Relaxed structures from a DFT study of interstitial N at the coincidence interface of B20 CoSi(001) with Ru(0001)

They can include metastable forms and reference structures, such as a clean host or a free molecule. Learned potentials proposed many of the starting structures, and made any amorphous part.

A periodic cell (Co60NRu60Si60), relaxed in r2SCAN with the first 35 atoms held:
181
Lattice="8.7644 4.3822 0 -4.3822 8.7644 0 -0.4454 -0.5317 22.0139" pbc="T T T"
Ru 6.152 5.039 18.235
Ru -1.704 7.624 18.247
Ru 2.967 8.652 18.239
Ru 4.85 10.353 18.237
Ru 2.068 1.656 18.336
Ru 1.381 4.234 18.259
Ru 0.808 6.862 18.334
Ru 5.459 7.745 18.303
Ru 2.334 11.246 18.254
Ru 4.05 3.344 18.369
Ru -1.215 5.095 18.37
Ru 0.221 9.456 18.442
Ru -0.606 2.473 18.492
Ru -0.081 -0.174 18.567
Ru 3.491 5.972 18.563
Si 1.518 5.778 20.31
Si -2.846 5.906 20.283
Si 5.727 5.969 20.322
Co 2.265 7.986 20.345
Si 1.44 10.272 20.301
Co 2.367 3.61 20.377
Co -2.054 3.701 20.404
Co 6.685 3.731 20.366
Co -2.191 8.228 20.38
Si 1.256 1.531 20.461
Si 0.102 3.701 20.8
Si 4.454 8.05 20.829
Si 0.047 8.065 20.764
Si 4.497 3.641 21.019
Co -0.761 5.935 21.112
Si -4.341 8.024 21.062
Co 3.595 10.253 21.07
Co -0.853 1.538 21.203
Co 3.602 5.895 21.247
Co -0.76 10.262 21.161
Co 1.835 5.436 0.414
Co -2.558 5.495 0.395
Co 6.209 5.484 0.445
Co 1.839 9.832 0.389
Co 1.815 1.105 0.492
Si 2.726 3.308 0.505
Si -1.687 3.356 0.5
Si -1.664 7.726 0.455
Si 2.698 7.693 0.489
Si 2.721 12.083 0.465
Si -0.297 5.513 1.226
Si 4.086 9.888 1.227
Si -0.32 1.143 1.286
Co 4.98 3.255 1.34
Si 4.095 5.508 1.302
Co -3.814 7.647 1.327
Co 0.58 7.644 1.335
Si -0.283 9.876 1.25
Co 0.583 3.276 1.363
Co 4.97 7.662 1.365
Co -1.601 4.211 2.613
Co 2.788 4.192 2.62
Co 7.164 4.187 2.609
Si -2.472 6.341 2.636
Si 1.907 6.332 2.649
Co -1.597 8.571 2.608
Co 2.783 8.58 2.6
Si 1.917 10.71 2.645
Si 1.911 1.958 2.675
Si 6.29 6.341 2.67
Co -0.333 2 3.527
Co 4.064 1.997 3.514
Si 0.544 4.149 3.47
Si 4.938 4.138 3.477
Co -0.33 6.381 3.506
Co 4.056 6.382 3.526
Si -3.834 8.525 3.465
Si 0.551 8.528 3.46
Si 4.925 8.534 3.475
Co 4.056 10.768 3.51
Co 1.882 1.075 4.791
Si 2.764 3.318 4.845
Co -2.505 5.465 4.787
Co 1.892 5.463 4.787
Co 6.267 5.462 4.799
Si -1.626 7.704 4.836
Si 2.764 7.712 4.837
Co 1.89 9.85 4.788
Si -1.634 3.321 4.851
Si 2.758 12.089 4.852
Si -0.255 5.505 5.627
Si -0.242 9.899 5.648
Si -0.253 1.126 5.661
Co 0.624 3.26 5.687
Co 5.005 3.271 5.716
Si 4.141 5.508 5.661
Co 5.007 7.646 5.726
Co -3.764 7.656 5.709
Co 0.633 7.658 5.68
Si 4.131 9.906 5.656
Si 1.964 1.951 7.043
Co -1.555 4.182 6.981
Co 2.861 4.176 6.977
Co 7.22 4.197 6.988
Si -2.446 6.341 7.028
Si 1.994 6.349 7.012
Co -1.551 8.589 6.96
Co 2.854 8.586 6.971
Si 1.97 10.74 7.046
Si 6.34 6.308 7.082
Si 0.628 4.146 7.765
Co -0.293 6.407 7.772
Si -3.789 8.537 7.848
Si 0.612 8.532 7.797
Co -0.258 1.98 7.901
Co 4.092 1.972 7.895
Si 4.99 4.112 7.89
Co 4.125 6.367 7.891
Si 4.975 8.524 7.856
Co 4.093 10.778 7.913
Co 2.02 5.438 9.102
Co 1.958 9.808 9.123
Co 1.993 1.063 9.204
Co -2.466 5.441 9.166
Si -1.599 3.201 9.278
Co 6.334 5.364 9.278
Si -1.517 7.723 9.297
Si 2.792 3.275 9.39
Si 2.858 7.704 9.361
Si 2.813 12.021 9.638
Si -0.143 5.471 9.72
Co 0.617 3.361 9.949
Co -3.65 7.634 9.931
Co 0.701 7.562 9.914
Co 4.95 3.135 10.009
Si 4.157 5.471 10.028
Co 5.053 7.638 10.005
Si -0.14 9.694 10.037
Si -0.095 1.086 10.059
Si 4.112 9.883 10.059
N -1.443 5.235 10.941
Ru 2.915 4.414 11.757
Ru -1.774 3.534 11.873
Ru 2.34 7.109 11.949
Ru 1.795 9.723 11.881
Ru 3.446 1.871 12.029
Ru 0.382 5.338 12.005
Ru -2.486 6.391 12.012
Ru -2.912 8.877 12.004
Ru 3.785 11.503 12.012
Ru 0.92 2.639 12.146
Ru 7.535 5.359 12.077
Ru 5.037 6.213 12.123
Ru -0.292 8.008 12.082
Ru 4.377 8.804 12.133
Ru 5.619 3.653 12.151
Ru -0.049 -0.155 14.128
Ru -0.667 2.462 14.118
Ru 4.01 3.354 14.111
Ru 1.426 4.201 14.136
Ru -1.232 5.061 14.12
Ru 3.415 5.949 14.116
Ru 0.825 6.827 14.101
Ru -1.848 7.71 14.124
Ru 2.812 8.558 14.089
Ru 0.227 9.497 14.08
Ru 4.879 10.361 14.127
Ru 2.273 11.187 14.117
Ru 2.013 1.565 14.228
Ru 5.542 7.699 14.177
Ru 6.088 5.092 14.262
Ru 3.598 1.86 16.242
Ru 5.579 3.573 16.218
Ru 0.317 5.381 16.211
Ru -2.282 6.212 16.209
Ru -0.229 8.008 16.188
Ru 4.427 8.859 16.186
Ru 1.783 9.714 16.212
Ru 3.834 11.546 16.197
Ru 0.893 2.731 16.279
Ru -1.689 3.597 16.276
Ru 2.983 4.5 16.264
Ru 7.725 5.381 16.279
Ru 4.965 6.247 16.259
Ru 2.387 7.102 16.262
Ru -2.869 8.835 16.28

A slab (Co60NRu60Si60, net moment 3.7 μB), relaxed in r2SCAN with the first 35 atoms held:
181
Lattice="8.7644 4.3822 0 -4.3822 8.7644 0 0 0 33.05" pbc="T T F"
Ru 1.381 4.234 12.715
Ru 6.152 5.039 12.69
Ru -1.704 7.624 12.703
Ru 2.967 8.652 12.695
Ru 4.85 10.353 12.693
Ru 2.334 11.246 12.71
Ru 2.068 1.656 12.791
Ru 4.05 3.344 12.825
Ru -1.215 5.095 12.826
Ru 0.808 6.862 12.789
Ru 5.459 7.745 12.759
Ru -0.606 2.473 12.948
Ru 0.221 9.456 12.897
Ru 3.491 5.972 13.019
Ru 4.301 12.973 13.023
Si -2.846 5.906 14.739
Co 2.367 3.61 14.833
Co 6.685 3.731 14.821
Si 1.518 5.778 14.766
Si 5.727 5.969 14.778
Co 2.265 7.986 14.801
Co -2.191 8.228 14.836
Si 1.44 10.272 14.757
Si 1.256 1.531 14.917
Co 6.71 8.083 14.86
Si 0.047 8.065 15.22
Si 0.102 3.701 15.255
Si 4.454 8.05 15.285
Si 4.497 3.641 15.475
Co 3.595 10.253 15.525
Si 4.423 12.406 15.517
Co -0.761 5.935 15.567
Co -0.76 10.262 15.617
Co 3.602 5.895 15.703
Co 7.911 5.92 15.659
N 2.013 1.573 5.505
Ru 3.651 1.862 6.442
Ru 0.883 2.781 6.47
Ru -1.663 3.583 6.506
Ru 5.603 3.606 6.524
Ru 3.01 4.554 6.531
Ru 0.355 5.338 6.524
Ru 7.572 5.349 6.524
Ru -2.263 6.231 6.511
Ru 5.042 6.225 6.525
Ru 2.39 7.111 6.518
Ru -0.158 7.92 6.519
Ru -2.887 8.773 6.463
Ru 4.439 8.849 6.515
Ru 1.797 9.742 6.497
Ru 3.864 11.492 6.491
Ru 4.041 3.328 8.543
Ru -1.777 7.709 8.543
Ru 0.258 9.475 8.533
Ru 4.933 10.355 8.536
Ru 4.364 12.988 8.542
Ru 2.026 1.564 8.637
Ru -0.615 2.449 8.563
Ru 1.439 4.201 8.571
Ru -1.197 5.061 8.572
Ru 6.113 5.084 8.585
Ru 3.475 5.96 8.583
Ru 0.861 6.83 8.573
Ru 5.538 7.705 8.556
Ru 2.885 8.58 8.552
Ru 2.314 11.212 8.559
Ru 5.59 3.591 10.648
Ru 4.457 8.862 10.619
Ru 3.86 11.545 10.645
Ru 3.604 1.863 10.687
Ru 0.914 2.724 10.714
Ru -1.682 3.588 10.716
Ru 3.013 4.498 10.748
Ru 0.333 5.376 10.673
Ru 7.73 5.369 10.736
Ru -2.266 6.216 10.653
Ru 5.003 6.246 10.695
Ru 2.417 7.101 10.723
Ru -0.218 8.011 10.66
Ru -2.854 8.839 10.72
Ru 1.798 9.727 10.661
Co 1.346 4.912 16.891
Co 5.728 4.955 16.925
Si -2.146 7.191 16.929
Co 1.348 9.297 16.874
Co 5.713 9.343 16.877
Si 2.245 11.55 16.94
Si 2.248 2.777 16.978
Si 2.219 7.156 16.966
Si 6.598 7.202 16.97
Co -3.051 9.342 16.971
Si -0.788 4.98 17.712
Si -0.777 9.35 17.741
Si 3.592 9.357 17.72
Co 0.102 2.74 17.843
Co 4.497 2.718 17.818
Si 3.605 4.976 17.787
Si 7.959 4.99 17.771
Co 0.093 7.103 17.825
Co 4.486 7.124 17.849
Co 4.467 11.489 17.806
Co 2.276 3.664 19.1
Co 6.655 3.655 19.089
Si 1.402 5.797 19.15
Co -2.096 8.038 19.09
Co 2.269 8.049 19.083
Co 6.656 8.063 19.087
Si 1.407 10.176 19.144
Si 5.786 10.19 19.133
Si 1.405 1.422 19.168
Si 5.786 5.804 19.162
Si 0.029 3.617 19.968
Si 4.422 3.607 19.964
Co -0.844 5.854 20.006
Co 3.542 5.854 20.023
Co 7.92 5.851 20.022
Si 0.036 7.995 19.965
Si 4.411 8.003 19.965
Co -0.834 10.237 20.02
Co 3.545 10.235 20.008
Si 4.42 12.373 19.955
Si 2.221 2.792 21.344
Co 1.352 4.937 21.297
Co 5.73 4.921 21.302
Si -2.153 7.173 21.34
Si 2.223 7.178 21.342
Si 6.609 7.175 21.341
Co -3.032 9.307 21.295
Co 1.354 9.318 21.297
Co 5.736 9.314 21.292
Si 2.229 11.554 21.34
Si -0.786 9.363 22.15
Co 0.079 2.749 22.211
Co 4.469 2.746 22.232
Si -0.784 4.987 22.152
Si 3.595 4.992 22.159
Si 7.979 4.985 22.157
Co 0.083 7.13 22.213
Co 4.472 7.137 22.211
Si 3.596 9.369 22.152
Co 4.471 11.514 22.211
Co 2.297 3.67 23.484
Co 6.667 3.676 23.486
Co -2.099 8.063 23.486
Co 2.288 8.054 23.49
Co 6.665 8.06 23.484
Si 1.389 1.435 23.555
Si 1.396 5.813 23.558
Si 5.775 5.812 23.557
Si 1.402 10.191 23.559
Si 5.776 10.196 23.557
Si 0.028 3.612 24.371
Si 4.411 3.614 24.382
Co -0.859 5.838 24.382
Co 3.533 5.844 24.382
Co 7.908 5.846 24.384
Si 0.029 7.987 24.373
Si 4.409 7.995 24.371
Co -0.863 10.23 24.376
Co 3.533 10.229 24.38
Si 4.408 12.38 24.371
Co 1.386 4.905 25.653
Co 5.769 4.913 25.657
Co -2.996 9.29 25.653
Co 1.384 9.291 25.655
Co 5.761 9.288 25.655
Si 2.26 2.761 25.936
Si -2.123 7.139 25.936
Si 2.257 7.143 25.92
Si 6.643 7.144 25.946
Si 2.259 11.525 25.93
Co 0.068 2.706 26.5
Co 4.449 2.698 26.504
Si 3.619 4.901 26.534
Si 8.004 4.92 26.545
Co 0.065 7.083 26.497
Co 4.444 7.084 26.499
Si -0.755 9.292 26.546
Si 3.618 9.302 26.541
Co 4.448 11.473 26.494
Si -0.756 4.915 26.55

A slab (Co60NRu60Si60, net moment 3.7 μB), relaxed in r2SCAN with the first 35 atoms held:
181
Lattice="8.7644 4.3822 0 -4.3822 8.7644 0 0 0 33.05" pbc="T T F"
Ru 1.381 4.234 12.715
Ru 6.152 5.039 12.69
Ru -1.704 7.624 12.703
Ru 2.967 8.652 12.695
Ru 4.85 10.353 12.693
Ru 2.334 11.246 12.71
Ru 2.068 1.656 12.791
Ru 4.05 3.344 12.825
Ru -1.215 5.095 12.826
Ru 0.808 6.862 12.789
Ru 5.459 7.745 12.759
Ru -0.606 2.473 12.948
Ru 0.221 9.456 12.897
Ru 3.491 5.972 13.019
Ru 4.301 12.973 13.023
Si -2.846 5.906 14.739
Co 2.367 3.61 14.833
Co 6.685 3.731 14.821
Si 1.518 5.778 14.766
Si 5.727 5.969 14.778
Co 2.265 7.986 14.801
Co -2.191 8.228 14.836
Si 1.44 10.272 14.757
Si 1.256 1.531 14.917
Co 6.71 8.083 14.86
Si 0.047 8.065 15.22
Si 0.102 3.701 15.255
Si 4.454 8.05 15.285
Si 4.497 3.641 15.475
Co 3.595 10.253 15.525
Si 4.423 12.406 15.517
Co -0.761 5.935 15.567
Co -0.76 10.262 15.617
Co 3.602 5.895 15.703
Co 7.911 5.92 15.659
N 0.717 10.837 5.508
Ru 3.441 1.855 6.399
Ru 5.638 3.681 6.422
Ru 1.929 9.665 6.387
Ru 0.947 2.724 6.539
Ru -1.683 3.587 6.52
Ru 2.923 4.515 6.527
Ru 0.363 5.34 6.532
Ru 7.647 5.337 6.531
Ru -2.272 6.23 6.522
Ru 5.028 6.203 6.536
Ru 2.389 7.102 6.526
Ru -0.241 7.912 6.516
Ru -2.843 8.858 6.533
Ru 4.438 8.855 6.514
Ru 3.945 11.486 6.493
Ru 0.265 9.478 8.532
Ru 4.936 10.347 8.546
Ru 2.318 11.207 8.547
Ru 2.009 1.567 8.607
Ru -0.616 2.449 8.572
Ru 4.046 3.331 8.553
Ru 1.436 4.199 8.594
Ru -1.199 5.055 8.571
Ru 6.121 5.087 8.594
Ru 3.469 5.953 8.587
Ru 0.86 6.831 8.57
Ru -1.783 7.706 8.562
Ru 5.536 7.698 8.558
Ru 2.897 8.566 8.57
Ru 4.37 12.98 8.566
Ru 5.6 3.587 10.639
Ru -0.214 8.006 10.64
Ru 4.463 8.856 10.627
Ru 1.803 9.728 10.649
Ru 3.856 11.538 10.647
Ru 3.6 1.858 10.676
Ru 0.911 2.721 10.723
Ru -1.682 3.587 10.725
Ru 3.014 4.495 10.731
Ru 0.327 5.378 10.675
Ru 7.726 5.367 10.726
Ru -2.265 6.212 10.657
Ru 5.002 6.24 10.701
Ru 2.409 7.098 10.732
Ru -2.85 8.842 10.732
Co 1.347 4.912 16.891
Co 5.728 4.955 16.925
Si -2.146 7.191 16.929
Co 1.349 9.297 16.874
Co 5.713 9.343 16.877
Si 2.245 11.55 16.94
Si 2.248 2.777 16.978
Si 2.219 7.156 16.966
Si 6.597 7.202 16.97
Co -3.053 9.342 16.971
Si -0.789 4.981 17.712
Si -0.777 9.35 17.741
Si 3.592 9.357 17.72
Co 0.101 2.74 17.843
Co 4.496 2.718 17.818
Si 3.604 4.976 17.787
Si 7.958 4.99 17.772
Co 0.093 7.104 17.825
Co 4.485 7.124 17.849
Co 4.467 11.489 17.805
Co 2.276 3.664 19.1
Co 6.654 3.656 19.089
Si 1.401 5.797 19.149
Co -2.097 8.038 19.09
Co 2.269 8.049 19.082
Co 6.656 8.064 19.087
Si 1.406 10.176 19.144
Si 5.786 10.19 19.133
Si 1.404 1.422 19.167
Si 5.785 5.805 19.162
Si 0.028 3.617 19.968
Si 4.421 3.608 19.963
Co -0.844 5.854 20.006
Co 3.541 5.854 20.023
Co 7.92 5.851 20.021
Si 0.036 7.995 19.964
Si 4.411 8.004 19.964
Co -0.834 10.237 20.02
Co 3.544 10.236 20.008
Si 4.419 12.373 19.955
Si 2.22 2.792 21.344
Co 1.352 4.937 21.296
Co 5.729 4.921 21.301
Si -2.154 7.173 21.34
Si 2.222 7.178 21.342
Si 6.608 7.176 21.341
Co -3.033 9.307 21.295
Co 1.353 9.319 21.297
Co 5.735 9.314 21.291
Si 2.229 11.554 21.34
Si -0.787 9.363 22.149
Co 0.078 2.75 22.21
Co 4.468 2.746 22.232
Si -0.785 4.987 22.151
Si 3.594 4.992 22.158
Si 7.979 4.985 22.157
Co 0.082 7.13 22.213
Co 4.471 7.137 22.21
Si 3.595 9.37 22.152
Co 4.471 11.515 22.211
Co 2.296 3.67 23.484
Co 6.665 3.677 23.485
Co -2.1 8.063 23.486
Co 2.287 8.055 23.489
Co 6.664 8.06 23.484
Si 1.388 1.436 23.554
Si 1.394 5.814 23.557
Si 5.774 5.813 23.557
Si 1.401 10.192 23.558
Si 5.775 10.197 23.556
Si 0.028 3.612 24.371
Si 4.41 3.615 24.381
Co -0.86 5.839 24.381
Co 3.532 5.845 24.381
Co 7.907 5.847 24.383
Si 0.028 7.988 24.372
Si 4.408 7.996 24.37
Co -0.864 10.23 24.375
Co 3.532 10.23 24.379
Si 4.407 12.381 24.371
Co 1.384 4.905 25.652
Co 5.768 4.913 25.656
Co -2.997 9.291 25.653
Co 1.383 9.291 25.655
Co 5.76 9.289 25.654
Si 2.258 2.761 25.935
Si -2.124 7.14 25.936
Si 2.255 7.144 25.919
Si 6.642 7.144 25.945
Si 2.257 11.525 25.93
Co 0.067 2.707 26.5
Co 4.448 2.698 26.503
Si -0.757 4.915 26.549
Si 3.618 4.901 26.534
Si 8.003 4.921 26.544
Co 0.063 7.083 26.497
Co 4.443 7.084 26.498
Si -0.757 9.293 26.546
Si 3.617 9.303 26.54
Co 4.447 11.473 26.494

A slab (Co60NRu60Si60, net moment 2.7 μB), relaxed in r2SCAN with the first 35 atoms held:
181
Lattice="8.7644 4.3822 0 -4.3822 8.7644 0 0 0 33.05" pbc="T T F"
Ru 1.381 4.234 12.715
Ru 6.152 5.039 12.69
Ru -1.704 7.624 12.703
Ru 2.967 8.652 12.695
Ru 4.85 10.353 12.693
Ru 2.334 11.246 12.71
Ru 2.068 1.656 12.791
Ru 4.05 3.344 12.825
Ru -1.215 5.095 12.826
Ru 0.808 6.862 12.789
Ru 5.459 7.745 12.759
Ru -0.606 2.473 12.948
Ru 0.221 9.456 12.897
Ru 3.491 5.972 13.019
Ru 4.301 12.973 13.023
Si -2.846 5.906 14.739
Co 2.367 3.61 14.833
Co 6.685 3.731 14.821
Si 1.518 5.778 14.766
Si 5.727 5.969 14.778
Co 2.265 7.986 14.801
Co -2.191 8.228 14.836
Si 1.44 10.272 14.757
Si 1.256 1.531 14.917
Co 6.71 8.083 14.86
Si 0.047 8.065 15.22
Si 0.102 3.701 15.255
Si 4.454 8.05 15.285
Si 4.497 3.641 15.475
Co 3.595 10.253 15.525
Si 4.423 12.406 15.517
Co -0.761 5.935 15.567
Co -0.76 10.262 15.617
Co 3.602 5.895 15.703
Co 7.911 5.92 15.659
Ru 3.559 1.848 6.515
Ru 0.938 2.722 6.538
Ru -1.685 3.59 6.514
Ru 5.607 3.609 6.527
Ru 2.986 4.474 6.525
Ru 0.352 5.345 6.526
Ru 7.66 5.352 6.518
Ru -2.261 6.231 6.516
Ru 5.024 6.221 6.523
Ru 2.401 7.101 6.514
Ru -0.224 7.974 6.513
Ru -2.86 8.869 6.523
Ru 4.44 8.851 6.514
Ru 1.824 9.735 6.506
Ru 3.861 11.489 6.497
Ru 0.264 9.476 8.542
Ru 4.935 10.357 8.539
Ru 2.021 1.569 8.588
Ru -0.616 2.452 8.57
Ru 4.048 3.336 8.559
Ru 1.441 4.206 8.585
Ru -1.198 5.064 8.564
Ru 6.119 5.086 8.575
Ru 3.47 5.956 8.578
Ru 0.857 6.834 8.563
Ru -1.781 7.71 8.556
Ru 5.536 7.702 8.555
Ru 2.885 8.576 8.551
Ru 2.316 11.213 8.555
Ru 4.366 12.985 8.56
Ru 5.598 3.591 10.648
Ru -0.217 8.007 10.644
Ru 4.456 8.858 10.617
Ru 3.861 11.544 10.65
Ru 3.6 1.861 10.687
Ru 0.913 2.722 10.715
Ru -1.683 3.592 10.719
Ru 3.012 4.502 10.732
Ru 0.328 5.379 10.673
Ru 7.723 5.372 10.716
Ru -2.267 6.214 10.656
Ru 5.006 6.242 10.69
Ru 2.413 7.102 10.719
Ru -2.85 8.847 10.721
Ru 1.802 9.728 10.663
Co 1.347 4.912 16.892
Co 5.728 4.955 16.925
Si -2.146 7.192 16.929
Co 1.349 9.297 16.874
Co 5.713 9.343 16.878
Si 2.245 11.55 16.941
Si 2.249 2.777 16.978
Si 2.22 7.157 16.966
Si 6.597 7.202 16.97
Co -3.052 9.343 16.971
Si -0.788 4.981 17.712
Si -0.777 9.351 17.742
Si 3.592 9.357 17.721
Co 0.101 2.74 17.842
Co 4.497 2.718 17.819
Si 3.605 4.976 17.787
Si 7.958 4.989 17.771
Co 0.094 7.105 17.825
Co 4.485 7.124 17.849
Co 4.467 11.489 17.805
Co 2.278 3.664 19.1
Co 6.655 3.655 19.09
Si 1.403 5.799 19.149
Co -2.095 8.038 19.09
Co 2.27 8.049 19.083
Co 6.655 8.064 19.086
Si 1.407 10.175 19.147
Si 5.784 10.19 19.133
Si 1.406 1.422 19.167
Si 5.785 5.804 19.162
Si 0.029 3.618 19.965
Si 4.423 3.606 19.968
Co -0.844 5.855 20.002
Co 3.542 5.854 20.023
Co 7.92 5.853 20.018
Si 0.038 7.995 19.967
Si 4.409 8.003 19.967
Co -0.834 10.236 20.02
Co 3.545 10.235 20.012
Si 4.419 12.372 19.955
Si 2.225 2.793 21.345
Co 1.353 4.938 21.291
Co 5.733 4.926 21.301
Si -2.152 7.173 21.337
Si 6.606 7.176 21.338
Co -3.034 9.307 21.292
Co 1.36 9.313 21.3
Co 5.733 9.315 21.29
Si 2.227 11.551 21.345
Si 2.227 7.178 21.352
Si -0.786 4.988 22.144
Co 4.473 2.742 22.224
Co 0.076 2.753 22.203
Si 3.598 4.987 22.157
Si 7.975 4.985 22.153
Co 0.084 7.131 22.216
Co 4.47 7.137 22.216
Si -0.78 9.366 22.15
Si 3.592 9.37 22.165
Co 4.47 11.515 22.213
Si 1.395 1.447 23.54
Co 2.291 3.677 23.479
Co 6.665 3.669 23.493
Si 1.392 5.803 23.547
Co -2.1 8.068 23.476
Co 2.292 8.051 23.521
Co 6.666 8.061 23.479
Si 5.78 10.197 23.544
Si 5.775 5.811 23.551
Si 1.403 10.184 23.579
Si 0.031 3.614 24.362
Si 4.407 3.6 24.376
Co -0.858 5.831 24.371
Co 3.529 5.847 24.387
Co 7.904 5.856 24.369
Si 0.03 7.992 24.378
Si 4.419 7.996 24.382
Co -0.859 10.214 24.365
Co 3.541 10.243 24.41
Si 4.405 12.397 24.357
Co 5.764 4.915 25.646
Co -3.003 9.311 25.631
Co 5.784 9.296 25.646
Co 1.388 4.902 25.664
Co 1.387 9.268 25.707
Si 2.268 2.753 25.918
Si 2.188 7.044 25.908
Si -2.134 7.173 25.869
Si 6.649 7.138 25.956
Si 2.275 11.557 25.971
Co 0.077 2.709 26.486
Co 4.455 2.686 26.496
Si -0.769 4.884 26.546
Si 3.62 4.854 26.531
Si 7.994 4.955 26.537
Co 4.492 7.035 26.529
Co -0.005 7.062 26.495
Co 4.48 11.563 26.516
Si -0.786 9.298 26.553
Si 3.796 9.48 26.637
N 2.857 8.135 27.118
